Relaxed structures: Ia-3 La2O3(110) on F-43m SiGe(110)

1 cell of La2O3(110) on 4 of SiGe(110), with [1-1-1] along [1-1-1]; the film is strained by −2.4% and −2.4% in the plane and +2.7% along its normal. The learned potential PET-MAD placed the film on the substrate, for up to three pairs of terminations. DFT then relaxed up to 6 Å on each side of the interface, with the rest of the substrate held and the rest of the film rigid, and the same atoms of each slab alone.

The interface (48 Ge, 8 H, 40 La, 60 O and 48 Si atoms), relaxed in r2SCAN+rVV10:
204
Lattice="7.8213 5.5305 0 -7.8213 5.5305 0 0 0 57.6" pbc="T T F"
H 0.014 0.519 7.131
H -1.949 3.64 7.101
H 1.962 3.64 7.101
H -3.897 6.05 7.131
H 0.014 6.05 7.131
H 3.924 6.05 7.131
H -1.949 9.171 7.101
H 1.962 9.171 7.101
Si 0.007 1.399 8.339
Si -3.903 6.929 8.339
Si 0.007 6.929 8.339
Si 3.918 6.929 8.339
Ge -1.948 2.748 8.354
Ge 1.963 2.748 8.354
Ge -1.948 8.278 8.354
Ge 1.963 8.278 8.354
Si -5.86 4.153 10.273
Si -1.95 4.153 10.273
Si 1.961 4.153 10.273
Si 5.872 4.153 10.273
Ge -7.814 5.533 10.274
Ge -3.903 5.533 10.274
Ge 0.007 5.533 10.274
Ge 3.918 5.533 10.274
Si 0.003 1.384 12.226
Ge -1.952 2.767 12.228
Ge 1.959 2.766 12.228
Si -3.908 6.914 12.226
Si 0.003 6.914 12.226
Si 3.913 6.914 12.226
Ge -1.951 8.297 12.228
Ge 1.959 8.297 12.228
Ge 0 0 14.182
Si -5.866 4.148 14.182
Si -1.955 4.148 14.182
Si 1.955 4.148 14.182
Si 5.866 4.148 14.182
Ge -3.911 5.53 14.182
Ge 0 5.53 14.182
Ge 3.911 5.53 14.182
Si 0 1.383 16.137
Ge -1.955 2.765 16.137
Ge 1.955 2.765 16.137
Si -3.911 6.913 16.137
Si 0 6.913 16.137
Si 3.911 6.913 16.137
Ge -1.955 8.296 16.137
Ge 1.955 8.296 16.137
Ge 0 0 18.093
Si -5.866 4.148 18.093
Si -1.955 4.148 18.093
Si 1.955 4.148 18.093
Si 5.866 4.148 18.093
Ge -3.911 5.53 18.093
Ge 0 5.53 18.093
Ge 3.911 5.53 18.093
Si 0 1.383 20.048
Ge -1.955 2.765 20.048
Ge 1.955 2.765 20.048
Si -3.911 6.913 20.048
Si 0 6.913 20.048
Si 3.911 6.913 20.048
Ge -1.955 8.296 20.048
Ge 1.955 8.296 20.048
Ge 0 0 22.003
Si -5.866 4.148 22.003
Si -1.955 4.148 22.003
Si 1.955 4.148 22.003
Si 5.866 4.148 22.003
Ge -3.911 5.53 22.003
Ge 0 5.53 22.003
Ge 3.911 5.53 22.003
Si 0 1.383 23.959
Ge -1.955 2.765 23.959
Ge 1.955 2.765 23.959
Si -3.911 6.913 23.959
Si 0 6.913 23.959
Si 3.911 6.913 23.959
Ge -1.955 8.296 23.959
Ge 1.955 8.296 23.959
Si 1.929 4.16 25.912
Ge -7.795 5.522 25.885
Ge -3.907 5.506 25.878
Ge -0.023 5.534 25.906
Ge 3.917 5.488 25.884
Si -1.927 9.677 25.931
Si -1.96 4.119 25.966
Si 1.972 9.649 25.952
Ge 1.952 2.739 27.82
Si -3.921 6.91 27.794
Si -0.014 1.343 27.854
Si 0.017 6.888 27.88
Si 3.932 6.897 27.856
Ge -1.958 8.261 27.858
Ge 1.966 8.277 27.948
Ge -1.941 2.769 27.998
Ge 3.88 5.186 29.487
Si -5.79 4.294 29.813
Si -2.01 4.406 29.836
Ge -3.926 5.744 29.826
Ge 0.03 11.029 29.767
Si 1.871 4.087 29.884
Ge 0.02 5.609 29.876
Si -1.865 9.664 29.891
O 2.051 9.121 31.336
O -2.091 3.76 31.392
O -1.853 8.873 31.357
La -0.101 2.337 31.693
La 3.975 7.622 31.817
La -4.084 7.964 31.987
La 0.232 7.738 32.17
O 1.765 1.443 32.544
O 2.169 6.571 32.56
O 5.937 6.687 32.578
La -5.62 5.056 33.645
O 0.048 3.467 33.805
O 3.796 3.9 33.811
La -1.952 4.734 33.835
O -3.563 6.478 33.788
O -3.937 3.37 33.928
La 5.918 4.87 33.95
O 0.201 9.338 33.982
O -0.327 6.444 34.064
La 1.754 5.088 34.227
O 5.913 6.425 35.719
La -4.063 7.791 35.734
O -5.973 6.168 35.751
La 0.022 2.298 35.931
O 2.109 6.717 35.957
La 0.02 7.858 35.993
O -1.802 3.946 36.142
O -2.063 9.006 36.051
La 4.123 7.904 36.203
O 1.947 3.681 36.307
La 6.08 5.092 37.781
O -0.161 6.342 37.882
O -3.773 6.773 37.901
O 0.32 9.28 37.938
La -5.837 5.43 38.039
La 1.986 5.361 38.033
O -4.172 3.747 38.135
O -0.087 1.251 38.173
O 4.127 6.337 38.186
La -2.11 5.084 38.289
O 2.013 3.733 39.793
La -0.152 7.894 39.839
O -2.079 9.462 39.873
O -1.795 3.475 40.025
La -3.883 7.854 40.091
La 3.939 7.852 40.093
O 1.845 6.707 40.164
La 0.208 2.288 40.349
O -5.686 6.247 40.309
O -1.962 6.448 40.39
La 2.166 5.094 41.895
O -4.072 3.838 41.997
O 0.139 8.935 42.015
La 5.891 4.748 42.148
La -1.937 4.822 42.15
O 4.229 6.428 42.051
O -0.267 0.903 42.25
O 3.828 3.399 42.286
O 0.212 3.846 42.298
La -6.024 5.093 42.405
O -1.896 6.449 43.908
O 1.832 6.244 43.99
La 3.761 7.805 43.954
O -5.704 6.71 44.139
La 0.029 2.334 44.207
La 0.029 7.856 44.206
O -2.067 3.474 44.278
O -1.774 9.462 44.423
La -3.703 7.901 44.462
O 1.953 9.262 44.502
La -1.742 5.116 46.005
O -0.155 0.796 46.087
O 0.327 3.763 46.134
O 4.07 6.751 46.099
La -5.823 5.355 46.245
La 1.975 5.43 46.249
O 3.653 3.765 46.335
O -3.696 6.356 46.41
O -0.092 6.822 46.416
La 5.708 5.074 46.467
La -0.116 2.356 48.028
O 2.051 9.272 48.04
O -2.046 3.92 48.065
La 3.945 7.845 48.291
O -1.823 9.068 48.307
O -5.976 6.654 48.361
La -3.926 7.866 48.374
O 2.117 6.224 48.529
O 5.886 6.443 48.641
La 0.185 7.832 48.636
La -5.553 5.015 50.037
O -3.529 6.275 49.971
O 0.257 3.457 50.076
O 3.779 4.044 50.187
La 5.904 4.852 50.244
La -1.923 4.714 50.255
O -0.199 6.333 50.331
O -3.927 3.352 50.381
O 0.156 9.637 50.388
La 1.732 5.065 50.498

The strained slab of Ia-3 La2O3(110) alone (40 La and 60 O atoms), relaxed in r2SCAN+rVV10:
100
Lattice="7.8213 5.5305 0 -7.8213 5.5305 0 0 0 32" pbc="T T F"
La -0.245 2.516 6.624
O -2.034 3.992 6.624
O 2.051 9.25 6.574
La 3.926 7.957 6.84
O -1.814 8.786 6.8
O 1.813 1.503 6.88
La -3.891 7.984 6.88
O 2.21 6.376 7.122
La 0.294 7.886 7.053
O 5.985 6.651 7.219
La -5.686 5.202 8.407
O 3.749 3.876 8.633
O -3.625 6.543 8.62
O 0.103 3.47 8.67
La 5.917 4.857 8.74
La -1.938 4.854 8.804
O -3.993 3.484 8.923
O -0.238 6.5 8.946
O 0.233 9.406 8.904
La 1.793 5.178 9.069
O -5.99 6.288 10.626
O 5.92 6.493 10.559
La -4.078 7.859 10.625
O 2.129 6.768 10.812
La 0.021 2.364 10.856
La 0.043 7.938 10.868
O -2.066 9.057 10.912
O -1.774 3.994 11.077
La 4.134 7.963 11.106
O 1.969 3.766 11.173
La 6.078 5.154 12.661
O -0.163 6.404 12.761
O -3.775 6.835 12.78
O 0.318 9.343 12.817
La 1.984 5.423 12.912
La -5.839 5.492 12.919
O -4.174 3.809 13.014
O -0.088 1.313 13.053
O 4.125 6.399 13.065
La -2.112 5.146 13.168
O 2.011 3.795 14.672
La -0.154 7.957 14.718
O -2.081 9.524 14.752
O -1.797 3.537 14.904
O 1.843 6.769 15.043
La -3.885 7.916 14.97
La 3.937 7.914 14.973
La 0.207 2.35 15.228
O -5.688 6.309 15.188
O -1.964 6.51 15.269
La 2.164 5.156 16.775
O -4.074 3.9 16.876
O 4.227 6.49 16.93
O 0.137 8.997 16.895
La 5.889 4.81 17.027
La -1.939 4.884 17.029
O -0.269 0.965 17.13
O 3.826 3.461 17.165
O 0.21 3.908 17.177
La -6.026 5.155 17.284
O -1.898 6.511 18.787
La 3.759 7.867 18.833
O 1.83 6.306 18.87
O -5.705 6.772 19.018
La 0.027 2.396 19.086
La 0.027 7.918 19.086
O -2.068 3.536 19.157
La -3.705 7.963 19.341
O -1.775 9.524 19.302
O 1.951 9.325 19.381
La -1.744 5.178 20.885
O -0.157 0.858 20.966
O 0.325 3.825 21.013
O 4.069 6.813 20.979
La -5.824 5.417 21.124
La 1.974 5.492 21.128
O 3.651 3.827 21.215
La 5.707 5.136 21.346
O -3.697 6.418 21.29
O -0.094 6.885 21.296
La -0.118 2.418 22.907
O -2.048 3.982 22.944
O 2.049 9.334 22.919
O -5.978 6.716 23.24
La 3.944 7.907 23.17
O -1.824 9.13 23.186
La -3.928 7.928 23.253
O 2.115 6.286 23.409
O 5.884 6.505 23.52
La 0.183 7.894 23.515
O -3.531 6.337 24.85
La -5.555 5.077 24.916
O 0.256 3.519 24.955
O 3.777 4.106 25.067
La -1.925 4.776 25.134
La 5.903 4.914 25.123
O -0.201 6.395 25.21
O -3.929 3.414 25.26
O 0.154 9.7 25.267
La 1.73 5.127 25.377

The interface (48 Ge, 8 H, 40 La, 60 O and 48 Si atoms), relaxed in r2SCAN+rVV10:
204
Lattice="7.8213 5.5305 0 -7.8213 5.5305 0 0 0 57.6" pbc="T T F"
H 0.014 0.519 7.228
H -1.949 3.64 7.198
H 1.962 3.64 7.198
H -3.897 6.05 7.228
H 0.014 6.05 7.228
H 3.924 6.05 7.228
H -1.949 9.171 7.198
H 1.962 9.171 7.198
Si 0.007 1.399 8.435
Si -3.903 6.929 8.435
Si 0.007 6.929 8.435
Si 3.918 6.929 8.435
Ge -1.948 2.748 8.45
Ge 1.963 2.748 8.45
Ge -1.948 8.278 8.45
Ge 1.963 8.278 8.45
Si -5.86 4.153 10.369
Si -1.95 4.153 10.369
Si 1.961 4.153 10.369
Si 5.872 4.153 10.369
Ge -7.814 5.533 10.37
Ge -3.903 5.533 10.37
Ge 0.007 5.533 10.37
Ge 3.918 5.533 10.37
Si 0.003 1.384 12.323
Ge -1.952 2.767 12.325
Ge 1.959 2.766 12.325
Si -3.908 6.914 12.323
Si 0.003 6.914 12.323
Si 3.913 6.914 12.323
Ge -1.951 8.297 12.325
Ge 1.959 8.297 12.325
Ge 0 0 14.278
Si -5.866 4.148 14.278
Si -1.955 4.148 14.278
Si 1.955 4.148 14.278
Si 5.866 4.148 14.278
Ge -3.911 5.53 14.278
Ge 0 5.53 14.278
Ge 3.911 5.53 14.278
Si 0 1.383 16.234
Ge -1.955 2.765 16.234
Ge 1.955 2.765 16.234
Si -3.911 6.913 16.234
Si 0 6.913 16.234
Si 3.911 6.913 16.234
Ge -1.955 8.296 16.234
Ge 1.955 8.296 16.234
Ge 0 0 18.189
Si -5.866 4.148 18.189
Si -1.955 4.148 18.189
Si 1.955 4.148 18.189
Si 5.866 4.148 18.189
Ge -3.911 5.53 18.189
Ge 0 5.53 18.189
Ge 3.911 5.53 18.189
Si 0 1.383 20.144
Ge -1.955 2.765 20.144
Ge 1.955 2.765 20.144
Si -3.911 6.913 20.144
Si 0 6.913 20.144
Si 3.911 6.913 20.144
Ge -1.955 8.296 20.144
Ge 1.955 8.296 20.144
Ge 0 0 22.1
Si -5.866 4.148 22.1
Si -1.955 4.148 22.1
Si 1.955 4.148 22.1
Si 5.866 4.148 22.1
Ge -3.911 5.53 22.1
Ge 0 5.53 22.1
Ge 3.911 5.53 22.1
Si 0 1.383 24.055
Ge -1.955 2.765 24.055
Ge 1.955 2.765 24.055
Si -3.911 6.913 24.055
Si 0 6.913 24.055
Si 3.911 6.913 24.055
Ge -1.955 8.296 24.055
Ge 1.955 8.296 24.055
Ge -0.003 0.002 26.021
Si -1.954 4.141 26.021
Si 1.961 4.13 26.05
Si -5.864 4.154 26.013
Ge -3.911 5.533 26.013
Ge 0 5.494 25.95
Ge 3.914 5.514 25.974
Si -1.966 9.664 26.036
Si -0.024 6.906 27.834
Si 3.946 6.933 27.872
Ge 1.943 8.232 27.912
Si 0.026 1.398 27.981
Ge -1.936 2.79 28.012
Si -3.952 6.866 28.006
Ge -1.981 8.252 27.998
Ge 1.973 2.799 28.089
Si 5.897 4.272 29.843
Ge -0.005 5.706 29.831
Si 1.896 9.614 29.842
Si -1.956 4.362 29.863
Si 2.002 4.485 29.893
Ge -7.777 5.531 29.932
Ge 4.02 5.681 29.855
Ge -4.038 5.509 29.991
O -1.874 3.624 31.407
O 1.852 8.816 31.364
O -1.932 9.168 31.42
O 1.999 3.939 31.501
La 0.178 2.421 31.675
La -3.938 7.921 31.893
La 3.986 7.944 31.863
La -0.235 7.64 32.146
O -2.281 6.689 32.717
O 1.919 1.733 33.107
O -1.021 1.75 33.479
La -5.905 5.024 33.516
O 3.828 6.386 33.53
La 5.854 5.069 33.668
O 0.224 6.045 33.791
O -3.999 3.757 33.861
La -1.829 4.837 33.879
O 0.039 9.218 34.035
O 4.182 3.526 34.109
La 2.176 4.827 34.071
La 4.149 7.649 35.648
O -5.764 5.886 35.714
O -2.09 6.401 35.734
La 0.022 1.797 35.778
O -1.632 3.46 35.891
O 5.79 5.935 35.937
La 0.014 7.447 35.878
O 1.681 3.46 35.975
O 2.149 6.418 36
La -4.083 7.667 36.059
O 0.03 9.043 37.613
O -4.061 3.313 37.693
La -2.134 4.881 37.659
O 4.044 3.771 37.845
La -5.865 4.921 37.912
La 1.956 4.923 37.914
O -0.137 6.069 37.984
O 0.153 0.999 38.13
La 6.047 4.957 38.17
O -3.944 6.327 38.21
La 0.184 7.681 39.716
O 1.767 3.407 39.817
O -1.843 3.841 39.836
O 2.247 6.348 39.871
La -3.92 7.954 39.97
La 3.909 8.028 39.968
O 5.572 6.342 40.071
O -1.77 8.929 40.118
O 1.846 9.376 40.106
La -0.185 2.152 40.226
O -3.878 6.327 41.729
La 1.778 4.97 41.774
O -0.15 6.531 41.811
O 0.135 0.535 41.96
La -1.954 4.92 42.027
La 5.868 4.911 42.027
O 3.773 3.771 42.098
O -3.756 3.314 42.243
O -0.03 3.513 42.322
La -5.685 4.874 42.282
La -3.724 7.683 43.83
O 2.066 6.003 43.949
O 5.678 6.434 43.93
O -1.662 9.026 43.987
La 0.003 1.884 44.082
La 0.002 7.346 44.088
O -2.069 5.994 44.222
O -5.677 6.438 44.234
O 1.667 9.029 44.184
La 3.729 7.692 44.337
O 0.008 3.534 45.817
O 3.757 3.315 45.898
La 5.677 4.873 45.883
O -3.774 3.778 46.08
La -5.881 4.901 46.118
La 1.963 4.932 46.126
O -0.143 0.527 46.174
La -1.771 4.969 46.356
O 3.879 6.344 46.425
O 0.152 6.538 46.37
La 0.181 2.122 47.906
O -5.601 6.333 48.037
O -1.833 9.335 48.045
O 1.75 8.963 48.071
La -3.89 7.957 48.159
La 3.877 7.954 48.239
O 1.888 3.83 48.302
O -1.772 3.421 48.351
O -2.206 6.277 48.384
La -0.129 7.613 48.579
O 3.824 6.206 49.781
O -0.23 0.965 49.861
La -6.126 4.965 49.919
La -1.946 4.823 50.119
La 5.889 4.881 50.109
O 0.161 5.778 50.149
O -4.019 4.055 50.194
O 4.02 3.297 50.324
La 2.233 4.77 50.362
O -0.052 9.112 50.375

The strained slab of Ia-3 La2O3(110) alone (40 La and 60 O atoms), relaxed in r2SCAN+rVV10:
100
Lattice="7.8213 5.5305 0 -7.8213 5.5305 0 0 0 32" pbc="T T F"
La 0.252 2.195 6.611
O 1.813 8.697 6.716
O -1.915 9.414 6.704
O -5.636 6.476 6.767
La -3.924 8.094 6.822
O -1.795 3.23 6.927
La 3.899 7.959 6.88
O 1.724 3.782 7.016
La -0.291 7.766 7.067
O -2.322 6.54 7.153
La -6.038 4.958 8.457
O 3.913 6.343 8.475
O -0.138 1.043 8.567
La -1.915 4.916 8.731
O 0.133 6.121 8.749
O -4.025 3.726 8.8
La 5.852 4.947 8.794
O 4.028 3.341 9.03
La 2.104 4.902 9.082
O -0.077 9.05 9.061
La 4.107 7.707 10.633
O -5.749 5.959 10.696
O -2.146 6.428 10.714
O -1.668 3.484 10.772
La 0.003 1.808 10.866
La -0.021 7.42 10.862
O 1.65 3.494 10.977
O 5.73 6.015 11.007
O 2.135 6.461 11.027
La -4.111 7.671 11.103
O 0.026 9.048 12.616
O -4.066 3.319 12.696
La -2.139 4.887 12.662
O 4.039 3.776 12.848
La -5.87 4.927 12.914
La 1.952 4.929 12.917
O -0.142 6.074 12.987
O 0.148 1.004 13.132
La 6.043 4.963 13.172
O -3.949 6.333 13.213
La 0.179 7.687 14.719
O 1.762 3.412 14.82
O -1.848 3.846 14.838
O 2.242 6.354 14.874
La -3.924 7.959 14.973
La 3.904 8.033 14.971
O 5.567 6.348 15.073
O -1.775 8.935 15.121
O 1.841 9.382 15.109
La -0.19 2.158 15.228
O -3.883 6.333 16.731
La 1.774 4.976 16.777
O -0.155 6.537 16.814
O 0.131 0.541 16.962
La -1.958 4.925 17.029
La 5.864 4.917 17.03
O 3.768 3.777 17.101
O -3.76 3.319 17.246
O -0.034 3.519 17.325
La -5.69 4.88 17.285
La -3.728 7.689 18.832
O 5.673 6.439 18.933
O 2.061 6.008 18.952
O -1.667 9.031 18.989
La -0.001 1.889 19.084
La -0.003 7.351 19.09
O -2.074 6 19.224
O -5.682 6.444 19.237
O 1.662 9.034 19.186
La 3.724 7.697 19.34
O 0.003 3.54 20.819
O 3.752 3.32 20.9
La 5.673 4.879 20.885
O -3.778 3.784 21.082
La -5.886 4.906 21.121
La 1.959 4.937 21.129
O -0.148 0.533 21.177
La -1.776 4.975 21.358
O 3.874 6.35 21.427
O 0.147 6.544 21.372
La 0.176 2.127 22.908
O -5.605 6.339 23.039
O -1.837 9.341 23.048
O 1.745 8.969 23.073
La -3.895 7.962 23.162
La 3.872 7.96 23.242
O 1.883 3.836 23.305
O -1.776 3.426 23.354
O -2.211 6.283 23.386
La -0.134 7.619 23.582
O 3.819 6.211 24.783
O -0.234 0.971 24.864
La -6.131 4.971 24.921
La -1.951 4.828 25.122
La 5.885 4.887 25.112
O -4.024 4.061 25.197
O 0.157 5.783 25.152
O 4.015 3.302 25.326
La 2.228 4.775 25.364
O -0.057 9.117 25.377
